Relaxed point defects in BIn3Cu4Si4S16 (P-4)

Each is one defect in a periodic cell, named by the atoms that it adds and removes. Nearby atoms may have rearranged, and its site needn't be the most stable one. Unless it was free, the lattice is the bulk crystal's, which may come from another functional.

One S vacancy (B2Cu8In6S31Si8, charge +2), loosely relaxed in r2SCAN:
55
Lattice="-7.6731 -7.6731 0 7.6731 -7.6731 0 0 -7.6731 9.7412" pbc="T T T"
In -3.846 -11.462 0.046
B -7.586 -7.634 0.013
S -1.843 -7.54 1.026
S -5.949 -7.774 1.094
S 1.839 -11.411 1.211
S 6.159 -7.539 1.155
S -1.765 -11.507 1.374
S -1.793 -3.862 1.365
S 1.755 -3.77 1.351
Si -1.709 -13.399 2.345
Si -5.911 -9.564 2.329
Si -1.836 -5.745 2.323
Si 2.02 -10.122 2.781
S -3.62 -13.357 3.333
S 3.995 -13.351 3.411
S -4.063 -9.655 3.418
S -0.014 -5.927 3.394
S 0.003 -17.168 3.507
S 0.051 -13.485 3.527
S 3.888 -9.74 3.526
S 0.213 -9.507 3.54
Cu 0.012 -15.334 4.847
Cu -3.877 -11.518 4.828
In 0.008 -3.892 4.848
In 3.803 -15.351 4.866
In -3.855 -15.258 4.854
Cu -0.033 -7.645 4.862
In -0.062 -11.56 5.03
Cu 3.849 -11.595 4.982
S -1.813 -15.372 6.192
S 1.791 -7.66 6.207
S -1.821 -7.608 6.228
S 1.772 -15.409 6.276
S -5.684 -11.702 6.314
S -2.063 -11.242 6.344
S 1.966 -11.776 6.407
S 5.722 -11.395 6.373
Si -1.96 -17.149 7.329
Si 1.858 -13.655 7.434
Si -5.774 -13.561 7.375
Si -1.9 -9.37 7.408
S -3.837 -17.165 8.306
S -3.877 -13.6 8.325
S 3.875 -17.091 8.395
S 3.667 -13.568 8.523
S -0.106 -9.293 8.63
S 0.174 -21.318 8.674
S -0.241 -16.897 8.652
S 0.085 -13.61 8.767
B -0.62 -15.19 9.38
Cu 4.453 -15.314 9.547
In -3.725 -11.54 9.628
Cu -0.038 -19.153 9.716
Cu -3.96 -15.402 9.709
Cu -0.03 -11.325 9.724

One S vacancy (B2Cu8In6S31Si8, charge -2), loosely relaxed in r2SCAN:
55
Lattice="-7.6731 -7.6731 0 7.6731 -7.6731 0 0 -7.6731 9.7412" pbc="T T T"
Cu 0.045 -11.497 0.029
In 3.709 -3.806 0.075
In -3.12 -3.583 0.262
Cu -0.576 -4.437 0.5
S -6.201 -7.776 1.039
S 1.741 -7.854 1.062
S 5.845 -7.475 1.067
S -1.446 -7.754 1.164
S 1.513 -3.732 1.208
S 1.945 -11.436 1.26
S -1.829 -11.539 1.354
Si -6.146 -9.542 2.233
Si -1.284 -5.759 2.166
Si -1.852 -13.411 2.344
Si 1.819 -9.654 2.289
S 4.401 -13.245 3.174
S -4.287 -9.638 3.343
S -3.693 -13.312 3.444
S 3.663 -9.629 3.43
S -0.187 -17.256 3.49
S -0.08 -13.537 3.501
S 0.094 -9.526 3.536
S 0.273 -6 3.659
In -3.827 -7.513 4.583
Cu -0.085 -15.399 4.826
Cu 3.926 -11.529 4.779
Cu -3.908 -11.455 4.89
In -0.031 -11.522 4.933
In 3.778 -7.65 4.9
In 0.039 -3.941 4.928
Cu 0.094 -7.787 4.988
S 1.821 -15.231 6.065
S -1.864 -7.598 6.093
S -1.825 -15.36 6.266
S 2.01 -11.712 6.299
S 5.68 -11.334 6.335
S -2.04 -11.201 6.298
S -5.684 -11.737 6.409
S 1.85 -7.727 6.412
Si -1.864 -17.157 7.412
Si 1.865 -13.568 7.378
Si -2.048 -9.29 7.359
Si -5.756 -13.582 7.545
S 3.742 -17.069 8.226
S -3.721 -17.105 8.441
S 3.718 -13.511 8.403
S -0.049 -17.112 8.594
S -3.971 -13.436 8.596
S 0.047 -21.275 8.667
S 0.115 -13.773 8.68
S -0.325 -9.231 8.656
Cu -3.198 -15.247 9.556
B 0.087 -15.488 9.728
Cu 3.795 -15.373 9.713
B 7.505 -15.286 9.716

One S vacancy (B2Cu8In6S31Si8, charge +1, atomic moments summing to 0.5 μB), loosely relaxed in r2SCAN:
55
Lattice="-7.6731 -7.6731 0 7.6731 -7.6731 0 0 -7.6731 9.7412" pbc="T T T"
In -3.822 -11.457 0.031
Cu -3.98 -7.7 0.003
Cu -0.043 -3.697 0.022
Cu 0.14 -12.078 0.237
S -1.882 -7.426 1.05
S -5.977 -7.814 1.096
S 6.137 -7.59 1.133
S -1.711 -11.55 1.318
S 1.914 -11.448 1.319
S -1.832 -3.795 1.388
S 1.777 -3.775 1.365
Si -1.705 -13.432 2.319
Si -5.904 -9.581 2.357
Si 2.004 -9.616 2.407
Si -1.87 -5.662 2.366
S -3.604 -13.37 3.312
S -4.053 -9.655 3.44
S 0.115 -9.459 3.399
S -0.054 -5.868 3.437
S 0.013 -17.168 3.536
S 0.045 -13.509 3.512
S 3.98 -13.316 3.48
S 3.76 -9.812 3.606
Cu -3.817 -11.541 4.832
Cu -0.044 -7.69 4.802
In 3.846 -7.661 4.764
Cu -0.006 -15.325 4.867
In 3.8 -15.341 4.892
In 0.056 -11.444 4.866
In 0.004 -3.869 4.905
Cu 3.927 -11.612 5.076
S 1.809 -7.676 6.131
S -1.838 -15.324 6.197
S -1.802 -7.649 6.226
S 1.753 -15.381 6.293
S -5.655 -11.742 6.309
S -1.961 -11.275 6.275
S 1.983 -11.744 6.399
S 5.769 -11.338 6.476
Si -5.754 -13.621 7.336
Si -1.944 -17.066 7.393
Si 1.818 -13.604 7.427
Si -1.87 -9.435 7.37
S -3.846 -17.129 8.336
S 3.898 -17.125 8.334
S -3.888 -13.598 8.332
S 0.149 -21.471 8.604
S 3.599 -13.593 8.571
S -0.09 -9.383 8.631
S -0.285 -16.744 8.742
S 0.024 -13.492 8.728
B -0.674 -15.051 9.387
Cu 4.394 -15.37 9.563
In -3.784 -11.533 9.639
B 0.074 -7.743 9.727

One S vacancy (B2Cu8In6S31Si8, charge -1, atomic moments summing to 0.7 μB), loosely relaxed in r2SCAN:
55
Lattice="-7.6731 -7.6731 0 7.6731 -7.6731 0 0 -7.6731 9.7412" pbc="T T T"
Cu 0.054 -11.516 0.019
In 3.72 -3.828 0.072
In -3.258 -3.72 0.22
Cu -0.639 -4.309 0.494
S -6.171 -7.779 1.043
S 1.742 -7.831 1.062
S -1.473 -7.673 1.14
S 5.87 -7.488 1.079
S 1.525 -3.737 1.231
S -1.817 -11.54 1.349
S 1.959 -11.438 1.262
Si -6.124 -9.539 2.247
Si -1.384 -5.715 2.158
Si -1.834 -13.412 2.345
Si 1.841 -9.627 2.284
S 4.339 -13.227 3.183
S -3.678 -13.315 3.441
S -4.267 -9.646 3.354
S 3.676 -9.625 3.423
S -0.178 -17.237 3.484
S -0.063 -13.525 3.504
S 0.098 -9.517 3.499
S 0.199 -5.94 3.597
In -3.807 -7.535 4.607
Cu -0.071 -15.386 4.832
Cu 3.923 -11.499 4.806
In -3.87 -15.316 4.9
In -7.646 -11.576 4.933
Cu -3.903 -11.47 4.895
In -0.012 -11.506 4.924
Cu 0.056 -7.748 4.935
S 1.839 -15.258 6.08
S -1.861 -7.623 6.136
S -1.813 -15.363 6.276
S 2.022 -11.713 6.301
S -2.028 -11.231 6.299
S -5.693 -11.725 6.404
S 5.683 -11.334 6.351
S 1.821 -7.705 6.352
Si -1.874 -17.155 7.427
Si 1.895 -13.573 7.37
Si -2.01 -9.345 7.376
Si -5.777 -13.58 7.514
S 3.8 -17.132 8.328
S -3.747 -17.121 8.437
S 3.744 -13.53 8.4
S -3.943 -13.472 8.523
S -0.061 -17.098 8.619
S 0.055 -21.307 8.665
S 0.141 -13.758 8.673
S -0.305 -9.296 8.695
Cu -3.249 -15.27 9.566
B 0.092 -15.452 9.72
Cu 3.808 -15.366 9.729
B 7.531 -15.314 9.739

One Cu vacancy (B2Cu7In6S32Si8, charge -1), loosely relaxed in r2SCAN:
55
Lattice="-7.6731 -7.6731 0 7.6731 -7.6731 0 0 -7.6731 9.7412" pbc="T T T"
In 3.835 -11.511 0.038
Cu -3.827 -7.682 0.047
Cu 3.829 -7.688 0.047
S -6.003 -7.815 1.077
S 1.655 -7.77 1.076
S -1.653 -7.565 1.076
S 6.004 -7.528 1.083
S -1.783 -11.558 1.332
S 1.759 -11.425 1.331
S -1.763 -3.921 1.335
S 1.783 -3.791 1.332
Si -1.751 -13.428 2.332
Si -5.926 -9.588 2.323
Si 1.772 -9.535 2.317
Si -1.783 -5.809 2.326
S 4.03 -13.39 3.297
S 3.618 -9.629 3.316
S -3.601 -13.344 3.41
S -4.087 -9.672 3.428
S -0.007 -17.18 3.509
S 0.009 -13.515 3.51
S 0.008 -9.493 3.509
S -0.019 -5.857 3.519
In 3.835 -15.287 4.798
In 3.848 -7.716 4.802
Cu -0.009 -15.345 4.861
Cu -3.835 -11.511 4.872
In 0.058 -11.499 4.943
Cu -0.013 -7.677 4.877
In -0.044 -19.192 4.951
S -1.815 -15.353 6.231
S 1.815 -15.332 6.213
S 1.826 -7.68 6.22
S -1.83 -7.649 6.237
S -5.665 -11.744 6.332
S -1.995 -11.28 6.32
S 1.961 -11.714 6.432
S 5.722 -11.323 6.433
Si -1.862 -17.133 7.402
Si -5.759 -13.598 7.406
Si 1.865 -13.57 7.41
Si -1.911 -9.424 7.396
S -3.748 -17.117 8.393
S 3.893 -17.136 8.396
S -3.893 -13.566 8.412
S 3.746 -13.584 8.408
S 0.148 -21.354 8.663
S -0.111 -16.998 8.66
S 0.111 -13.694 8.664
S -0.147 -9.337 8.655
Cu -0.011 -19.152 9.69
B 0.001 -15.346 9.738
B 7.669 -15.345 9.739
Cu 0.005 -11.49 9.693
In 3.837 -11.515 9.706

One B vacancy (BCu8In6S32Si8, charge -3), loosely relaxed in r2SCAN:
55
Lattice="-7.6731 -7.6731 0 7.6731 -7.6731 0 0 -7.6731 9.7412" pbc="T T T"
B -0.003 -7.675 0
In 3.834 -11.51 0.066
Cu -3.754 -7.669 0.106
Cu 3.745 -7.7 0.103
S 1.652 -7.828 1.077
S -1.649 -7.517 1.078
S -1.832 -11.612 1.332
S -5.667 -7.702 1.288
S 5.684 -7.606 1.258
S 1.829 -3.715 1.319
S 1.729 -11.457 1.37
S -1.731 -3.903 1.368
Si -1.977 -13.538 2.299
Si 1.722 -9.588 2.349
Si -5.703 -9.465 2.293
Si -1.715 -5.761 2.363
S 0.146 -17.144 3.45
S -3.792 -13.28 3.449
S -0.153 -13.539 3.452
S 4.132 -13.36 3.477
S -3.904 -9.734 3.46
S 3.54 -9.646 3.486
S -0.018 -9.497 3.546
S 0.031 -5.86 3.556
Cu -0.015 -15.339 4.819
In -3.899 -15.263 4.858
In -0.066 -11.58 4.9
Cu -3.826 -11.508 4.859
Cu 3.847 -11.506 4.869
In -7.584 -11.441 4.895
In -3.756 -7.745 4.852
Cu -0.009 -7.68 4.928
S 1.818 -15.374 6.178
S -1.815 -15.307 6.206
S 1.997 -11.806 6.262
S -5.587 -11.553 6.276
S -2.066 -11.467 6.278
S 5.699 -11.218 6.257
S -1.799 -7.816 6.304
S 1.798 -7.53 6.284
Si -1.909 -17.066 7.38
Si 1.92 -13.633 7.378
Si -5.872 -13.366 7.424
Si -1.801 -9.656 7.436
S 0.054 -20.999 8.449
S 3.956 -17.186 8.417
S -3.772 -17.087 8.366
S 3.773 -13.613 8.38
S -3.963 -13.515 8.421
S -0.051 -9.684 8.463
S -0.156 -16.996 8.663
S 0.165 -13.702 8.661
Cu -0.02 -19.082 9.642
Cu 0.014 -11.601 9.642
In 3.839 -11.512 9.69

One B vacancy (BCu8In6S32Si8, charge -2, atomic moments summing to 0.8 μB), loosely relaxed in r2SCAN:
55
Lattice="-7.6731 -7.6731 0 7.6731 -7.6731 0 0 -7.6731 9.7412" pbc="T T T"
B -0.003 -7.676 0.002
In 3.839 -11.512 0.081
Cu -3.766 -7.688 0.121
Cu 3.761 -7.672 0.124
S 1.652 -7.82 1.079
S -1.648 -7.533 1.082
S 5.712 -7.574 1.208
S -1.827 -11.605 1.324
S -5.685 -7.716 1.261
S 1.818 -3.721 1.311
S 1.739 -11.45 1.389
S -1.736 -3.905 1.386
Si -1.961 -13.516 2.303
Si -5.722 -9.48 2.292
Si 1.728 -9.578 2.363
Si -1.72 -5.772 2.368
S 0.127 -17.144 3.438
S -3.798 -13.303 3.426
S -0.144 -13.541 3.45
S 4.124 -13.366 3.472
S -3.927 -9.731 3.464
S 3.558 -9.637 3.479
S -0.017 -9.491 3.553
S 0.031 -5.866 3.554
Cu -0.016 -15.346 4.812
Cu -3.797 -11.538 4.844
In -3.897 -15.27 4.873
In -0.063 -11.575 4.9
Cu 3.851 -11.502 4.863
In -7.588 -11.445 4.882
In -3.767 -7.738 4.862
Cu -0.012 -7.677 4.936
S 1.808 -15.375 6.181
S -1.809 -15.305 6.206
S 1.997 -11.797 6.263
S -5.574 -11.572 6.268
S -2.067 -11.467 6.296
S 5.705 -11.23 6.261
S -1.802 -7.81 6.313
S 1.793 -7.543 6.299
Si -1.898 -17.07 7.372
Si 1.906 -13.628 7.37
Si -5.837 -13.38 7.419
Si -1.826 -9.645 7.438
S 0.06 -20.963 8.435
S 3.945 -17.178 8.437
S -3.761 -17.086 8.36
S 3.76 -13.604 8.378
S -3.954 -13.52 8.438
S -0.06 -9.698 8.46
S -0.141 -16.994 8.656
S 0.151 -13.704 8.659
Cu 0.001 -19.078 9.643
Cu -0.011 -11.6 9.641
In 3.831 -11.505 9.686

One In vacancy (B2Cu8In5S32Si8, charge -3), loosely relaxed in r2SCAN:
55
Lattice="-7.6731 -7.6731 0 7.6731 -7.6731 0 0 -7.6731 9.7412" pbc="T T T"
Cu 0.091 -11.481 0.047
B 0.001 -7.672 0.017
Cu -0.092 -3.809 0.038
In 3.832 -3.84 0.006
S -6.001 -7.818 1.065
S 1.663 -7.798 1.08
S -1.651 -7.547 1.092
S 5.992 -7.538 1.072
S 1.976 -11.409 1.205
S -1.981 -3.943 1.191
S -1.761 -11.577 1.326
S 1.754 -3.782 1.327
Si 1.775 -9.675 2.224
Si -1.782 -5.663 2.231
Si -1.737 -13.457 2.316
Si -5.943 -9.57 2.307
S -3.588 -13.351 3.403
S 4.04 -13.363 3.399
S -4.11 -9.679 3.431
S 3.614 -9.642 3.414
S -0.022 -17.18 3.5
S 0.026 -13.524 3.495
S 0.046 -9.479 3.493
S -0.045 -5.865 3.488
Cu 3.839 -11.506 4.826
In -3.788 -7.659 4.843
Cu -0.009 -15.346 4.865
Cu -3.845 -11.527 4.918
In 0 -11.476 4.892
Cu -0.004 -7.668 4.863
In 3.806 -7.68 4.851
In 0.028 -3.885 4.898
S 1.825 -15.366 6.222
S -1.82 -15.332 6.248
S -1.798 -7.709 6.245
S 1.803 -7.625 6.233
S 2.009 -11.762 6.327
S -5.69 -11.728 6.348
S -1.975 -11.297 6.318
S 5.683 -11.271 6.321
Si -1.892 -17.098 7.424
Si 1.897 -13.612 7.418
Si -5.671 -13.58 7.518
Si -1.999 -9.451 7.501
S -3.772 -17.11 8.412
S 3.768 -13.591 8.42
S 3.943 -17.331 8.52
S -3.941 -13.375 8.543
S -0.126 -9.337 8.649
S 0.127 -21.365 8.663
S -0.135 -17.023 8.665
S 0.144 -13.677 8.665
Cu 3.801 -15.461 9.697
Cu -3.753 -15.256 9.696
B -0.005 -7.678 9.719

One In vacancy (B2Cu8In5S32Si8, charge -2, atomic moments summing to 0.8 μB), loosely relaxed in r2SCAN:
55
Lattice="-7.6731 -7.6731 0 7.6731 -7.6731 0 0 -7.6731 9.7412" pbc="T T T"
B 0.002 -7.673 0.013
In 3.831 -3.839 0.002
Cu 0.1 -11.468 0.059
Cu -0.106 -3.808 0.066
S -6.001 -7.818 1.073
S 1.669 -7.798 1.074
S -1.652 -7.549 1.089
S 6 -7.538 1.083
S 1.985 -11.41 1.187
S -2.002 -3.947 1.174
S -1.762 -11.57 1.324
S 1.757 -3.79 1.327
Si 1.788 -9.661 2.225
Si -1.794 -5.676 2.232
Si -1.732 -13.452 2.322
Si -5.944 -9.574 2.312
S 4.033 -13.362 3.392
S -3.586 -13.348 3.398
S -4.11 -9.683 3.431
S 3.619 -9.646 3.408
S -0.022 -17.185 3.504
S 0.034 -13.516 3.497
S 0.053 -9.488 3.487
S -0.06 -5.858 3.489
Cu 3.835 -11.509 4.824
In -3.792 -7.66 4.834
In 3.805 -7.676 4.843
Cu -0.007 -15.343 4.863
In -7.651 -11.552 4.917
Cu -3.843 -11.527 4.918
In 0.003 -11.479 4.911
Cu -0.001 -7.675 4.855
S 1.826 -15.376 6.221
S -1.821 -15.32 6.244
S -1.797 -7.723 6.245
S 1.8 -7.633 6.238
S 2.014 -11.755 6.339
S -1.979 -11.316 6.332
S 5.67 -11.272 6.327
S -5.687 -11.717 6.357
Si -1.896 -17.091 7.41
Si 1.898 -13.617 7.406
Si -5.694 -13.573 7.502
Si -1.974 -9.469 7.493
S -3.776 -17.099 8.411
S 3.775 -13.593 8.41
S 3.941 -17.316 8.521
S -3.94 -13.386 8.527
S 0.126 -21.365 8.671
S -0.143 -17.02 8.663
S 0.152 -13.678 8.67
S -0.124 -9.342 8.662
Cu 3.819 -15.453 9.69
Cu -3.764 -15.246 9.696
B -0.003 -7.679 9.73

One interstitial S atom (B2Cu8In6S33Si8, charge -2), relaxed in r2SCAN:
57
Lattice="-7.6731 -7.6731 0 7.6731 -7.6731 0 0 -7.6731 9.7412" pbc="T T T"
B 0.275 -7.369 0.003
In -3.816 -3.852 0.007
B -0.102 -0.221 0.011
In -3.893 -11.447 0.053
Cu -3.333 -7.461 0.243
S 1.669 -11.299 1.137
S -6.221 -8.089 1.111
S 1.913 -7.615 1.077
S 5.889 -7.632 1.051
S -1.257 -7.328 1.069
S -1.791 -11.62 1.342
S 1.734 -3.913 1.397
S -1.791 -3.824 1.378
Si 1.739 -9.454 2.195
Si -1.759 -13.523 2.278
S -3.837 -6.468 2.267
Si -6.066 -9.747 2.466
Si -1.81 -5.657 2.537
S 3.581 -9.632 3.264
S 0.026 -13.592 3.437
S -3.575 -13.406 3.418
S -0.022 -9.422 3.389
S 0.179 -5.872 3.487
S -4.231 -9.749 3.567
S -0.109 -17.341 3.717
S 5.086 -12.603 4.586
In -3.776 -7.414 4.57
In -0.048 -11.486 4.738
Cu 3.344 -11.296 4.738
In 3.829 -7.727 4.841
Cu 0.024 -15.376 4.864
Cu -3.929 -11.597 4.91
Cu 0.082 -7.663 4.863
In 7.444 -11.74 5.16
S 1.913 -15.102 6.078
S -1.817 -7.8 6.116
S -1.801 -15.47 6.21
S -2.012 -11.399 6.24
S 1.864 -11.477 6.345
S 1.855 -7.838 6.285
S -5.699 -11.945 6.388
Si 1.955 -13.398 7.32
Si -1.954 -9.532 7.303
S -1.377 -19.004 7.397
Si -5.756 -13.758 7.507
Si -1.729 -16.976 7.72
S 3.848 -17.165 8.29
S 3.82 -13.444 8.311
S -3.839 -13.6 8.42
S 0.238 -13.466 8.588
S -0.226 -9.488 8.611
S -3.635 -16.943 8.677
S 0.147 -16.619 8.678
S 0.169 -21.578 8.759
Cu -0.207 -18.798 9.521
Cu 3.888 -15.319 9.632
Cu -0.023 -11.481 9.698

One interstitial S atom (B2Cu8In6S33Si8, charge -1, atomic moments summing to 0.8 μB), loosely relaxed in r2SCAN:
57
Lattice="-7.6731 -7.6731 0 7.6731 -7.6731 0 0 -7.6731 9.7412" pbc="T T T"
B 0.206 -7.377 0.013
In -3.819 -3.843 -0.001
In -3.855 -11.477 0.052
Cu -3.718 -7.592 0.467
S 1.643 -11.3 1.095
S -6.163 -8.046 1.126
S 1.859 -7.611 1.086
S 5.942 -7.63 1.054
S -1.366 -7.337 1.083
S -1.746 -11.622 1.311
S 1.76 -3.89 1.38
S -1.795 -3.803 1.385
Si 1.71 -9.467 2.176
Si -1.729 -13.512 2.275
S -3.882 -6.354 2.34
Si -5.999 -9.743 2.465
Si -1.806 -5.635 2.528
S 3.547 -9.645 3.254
S 0.05 -13.57 3.438
S -3.559 -13.402 3.395
S -0.031 -9.442 3.392
S 0.178 -5.886 3.44
S -4.154 -9.727 3.545
S -0.047 -17.33 3.701
S 5.059 -12.62 4.59
In -3.762 -7.433 4.644
Cu 3.328 -11.31 4.738
Cu 0.032 -15.362 4.844
In -0.039 -11.486 4.773
Cu 0.097 -7.666 4.837
In 3.83 -7.731 4.804
Cu -3.886 -11.591 4.894
In 7.482 -11.749 5.124
S 1.897 -15.122 6.098
S -1.775 -7.781 6.142
S -1.798 -15.457 6.181
S -2.003 -11.404 6.272
S 1.864 -7.834 6.26
S -5.669 -11.932 6.368
S 1.871 -11.481 6.38
S -1.379 -18.996 7.346
Si 1.94 -13.411 7.339
Si -1.926 -9.526 7.315
Si -5.731 -13.752 7.473
Si -1.722 -16.955 7.68
S 3.873 -17.154 8.301
S 3.813 -13.462 8.32
S -3.861 -13.645 8.482
S 0.211 -13.466 8.606
S -0.185 -9.473 8.611
S 0.188 -21.559 8.723
S -3.622 -16.944 8.673
S 0.122 -16.619 8.681
Cu -0.187 -18.889 9.408
Cu 3.878 -15.326 9.662
Cu -0.028 -11.469 9.716
B -0.065 -7.867 9.721

One interstitial Cu atom (B2Cu9In6S32Si8, charge +1), loosely relaxed in r2SCAN:
57
Lattice="-7.6731 -7.6731 0 7.6731 -7.6731 0 0 -7.6731 9.7412" pbc="T T T"
Cu -3.828 -7.679 0.003
In 3.816 -3.832 0.001
Cu 3.818 -7.677 0.054
S -5.985 -7.774 1.047
S 1.643 -7.842 1.055
S -1.716 -7.568 1.062
S 6.01 -7.53 1.069
S 1.758 -11.467 1.199
S -1.783 -11.55 1.33
S -1.848 -3.892 1.323
S 1.752 -3.75 1.337
Cu 1.952 -13.531 2.286
Si -1.77 -13.43 2.295
Si -5.909 -9.566 2.347
Si 1.73 -9.603 2.298
Si -1.828 -5.784 2.27
S 3.969 -13.365 3.426
S -3.61 -13.341 3.381
S -4.063 -9.66 3.422
S 3.576 -9.706 3.374
S -0.012 -17.143 3.485
S -0.014 -13.52 3.549
S -0.037 -9.538 3.458
S -0.098 -5.868 3.48
Cu -0.039 -7.708 4.805
In 3.81 -7.687 4.781
Cu -0.017 -15.367 4.892
In 3.813 -15.378 4.902
Cu -3.85 -11.513 4.878
Cu 3.775 -11.484 4.896
In 7.641 -11.511 4.878
In -0.001 -11.471 4.972
S -1.854 -15.334 6.205
S 1.776 -7.7 6.162
S -1.805 -7.642 6.225
S 1.779 -15.355 6.256
S -5.707 -11.739 6.303
S 5.651 -11.295 6.309
S 1.98 -11.718 6.384
S -2.015 -11.281 6.352
Si -5.804 -13.615 7.344
Si -1.946 -17.101 7.373
Si 1.875 -13.593 7.434
Si -1.906 -9.404 7.398
S -3.919 -13.601 8.323
S -3.819 -17.137 8.365
S 3.88 -17.087 8.359
S 3.756 -13.573 8.412
S 0.114 -21.342 8.62
S -0.168 -17.001 8.609
S 0.109 -13.667 8.682
S -0.141 -9.329 8.651
Cu -0.076 -19.077 9.623
In -3.817 -11.515 9.594
B -0.042 -15.35 9.713
B 7.633 -15.311 9.687
Cu -0.042 -11.458 9.719

One interstitial Si atom (B2Cu8In6S32Si9, charge +4), relaxed in r2SCAN:
57
Lattice="-7.6731 -7.6731 0 7.6731 -7.6731 0 0 -7.6731 9.7412" pbc="T T T"
Cu -0.011 -11.788 0.113
In -3.846 -11.584 0.123
B 0.24 -7.749 0.121
Cu 3.909 -7.688 0.113
B 7.582 -7.721 0.058
S -6.099 -7.891 1.023
Si -3.94 -4.782 0.998
S -1.891 -4.072 1.13
S 1.865 -7.876 1.182
S -1.401 -7.717 1.168
S 5.971 -7.59 1.158
S 1.907 -11.42 1.269
S 1.636 -3.863 1.295
S -1.763 -11.574 1.472
Si -6.079 -9.633 2.254
Si -1.522 -5.875 2.255
Si -1.732 -13.495 2.394
Si 1.944 -9.6 2.505
S 4.114 -13.491 3.01
S -4.181 -9.825 3.283
S -3.621 -13.426 3.419
S -0.151 -17.21 3.476
S 0.061 -13.587 3.534
S 3.792 -9.739 3.56
S 0.149 -9.554 3.594
S 0.084 -5.927 3.586
In -3.736 -7.856 4.586
Cu -3.778 -11.555 4.784
In 7.56 -11.529 4.849
Cu -0.062 -15.417 4.862
In -3.725 -15.337 4.937
In -0.031 -11.602 4.962
Cu 0.115 -7.754 4.987
Cu 3.712 -11.106 5.35
S 1.892 -15.283 6.078
S -1.859 -7.685 6.146
S -5.683 -11.857 6.281
S -2.066 -11.336 6.321
S -1.723 -15.362 6.388
S 5.704 -11.416 6.445
S 1.923 -7.634 6.372
S 1.902 -11.761 6.511
Si -1.879 -17.197 7.423
Si -1.932 -9.459 7.351
In 2.076 -17.343 7.533
Si 2.008 -13.618 7.54
Si -5.834 -13.633 7.642
S 3.904 -13.619 8.432
S -3.699 -17.164 8.484
S -0.16 -9.288 8.566
S -0.002 -21.39 8.691
S 0.251 -13.858 8.739
S 4.153 -17.337 8.773
S -0.081 -17.196 8.807
S -3.962 -13.406 8.802
Cu -3.176 -15.319 9.584
Cu -0.06 -11.262 9.623

One interstitial Si atom (B2Cu8In6S32Si9, charge +3, atomic moments summing to 0.6 μB), relaxed in r2SCAN:
57
Lattice="-7.6731 -7.6731 0 7.6731 -7.6731 0 0 -7.6731 9.7412" pbc="T T T"
Cu -0.039 -11.794 0.08
In -3.849 -11.58 0.148
B 0.207 -7.703 0.119
Cu 3.903 -7.701 0.117
B -0.036 -0.104 0.087
Si -3.933 -4.669 0.865
S 1.891 -11.294 1.135
S -6.052 -7.92 1.059
S -1.442 -7.7 1.129
S -1.862 -4.042 1.099
S 1.832 -7.809 1.19
S 5.996 -7.601 1.158
S 1.694 -3.897 1.399
S -1.754 -11.584 1.472
Si -1.695 -5.865 2.227
Si -6.002 -9.645 2.329
Si -1.706 -13.506 2.394
Si 1.907 -9.57 2.462
S 3.894 -13.551 2.748
S -3.58 -13.422 3.44
S -4.153 -9.785 3.408
S -0.123 -17.199 3.487
S 0.092 -13.585 3.525
S 3.756 -9.748 3.528
S 0.12 -9.555 3.576
S -0.123 -5.958 3.615
In -3.58 -7.694 4.623
Cu -3.768 -11.549 4.834
In 7.53 -11.532 4.83
In -3.731 -15.358 4.913
Cu -0.011 -15.408 4.882
In -0.023 -11.6 4.955
Cu 0.045 -7.793 5.005
Cu 3.701 -11.106 5.325
S 1.923 -15.292 6.11
S -5.705 -11.845 6.253
S -1.787 -7.731 6.344
S 1.909 -7.624 6.325
S -1.73 -15.376 6.36
S -2.027 -11.377 6.364
S 5.684 -11.412 6.441
S 1.909 -11.773 6.5
Si -1.889 -17.194 7.42
Si -1.864 -9.52 7.433
In 2.091 -17.343 7.537
Si 1.999 -13.63 7.538
Si -5.809 -13.632 7.609
S -3.715 -17.175 8.475
S 3.888 -13.614 8.453
S -0.092 -9.371 8.65
S 0.055 -21.43 8.714
S 0.227 -13.819 8.728
S -3.932 -13.38 8.684
S 4.162 -17.371 8.812
S -0.101 -17.178 8.79
Cu -3.235 -15.305 9.549
Cu 0.026 -11.361 9.689

One interstitial B atom (B3Cu8In6S32Si8, charge +3), loosely relaxed in r2SCAN:
57
Lattice="-7.6731 -7.6731 0 7.6731 -7.6731 0 0 -7.6731 9.7412" pbc="T T T"
Cu 0.091 -11.678 0.027
Cu 4.015 -7.622 0.045
In -3.816 -11.391 0.138
Cu -4.06 -7.578 0.061
B -1.257 -6.158 0.279
Cu -0.051 -3.139 0.324
S -1.757 -4.458 0.832
S 1.843 -7.976 0.99
S -6.05 -7.725 1.128
S 6.026 -7.494 1.111
S -2.023 -7.487 1.281
S 1.896 -11.614 1.395
S -1.716 -11.527 1.394
S 1.749 -3.769 1.426
Si 1.907 -9.711 2.329
Si -1.744 -13.403 2.374
Si -5.958 -9.52 2.355
Si -2 -5.795 2.638
S -3.611 -13.327 3.42
S 3.768 -9.673 3.379
S 0.108 -9.463 3.409
S -0.078 -17.151 3.492
S 0.032 -13.499 3.533
S -4.107 -9.627 3.455
S -0.097 -5.811 3.495
S 3.876 -13.181 3.625
In -3.798 -15.333 4.837
Cu -0.027 -7.661 4.796
In -0.028 -19.139 4.943
In 3.839 -15.35 4.881
Cu -0.031 -15.331 4.852
Cu -3.8 -11.498 4.884
In -0.03 -11.452 4.86
Cu 3.806 -11.316 5.015
S 1.786 -7.721 6.146
S 1.772 -15.125 6.237
S -1.795 -7.596 6.216
S -1.774 -15.371 6.282
S -5.673 -11.753 6.288
S 1.943 -11.41 6.432
S 5.658 -11.353 6.401
S -1.962 -11.262 6.364
Si 2.2 -13.323 7.181
Si -5.833 -13.637 7.311
Si -1.887 -17.155 7.403
Si -1.874 -9.37 7.368
S 3.903 -16.999 8.323
S -3.943 -13.608 8.269
S -3.7 -17.062 8.483
S 3.779 -13.454 8.49
S 0.108 -21.321 8.622
S -0.029 -17.353 8.649
S -0.103 -9.194 8.625
S 0.02 -14.15 8.796
In 3.59 -19.14 9.402
B 0.568 -15.839 9.418
B -0.017 -22.919 9.739
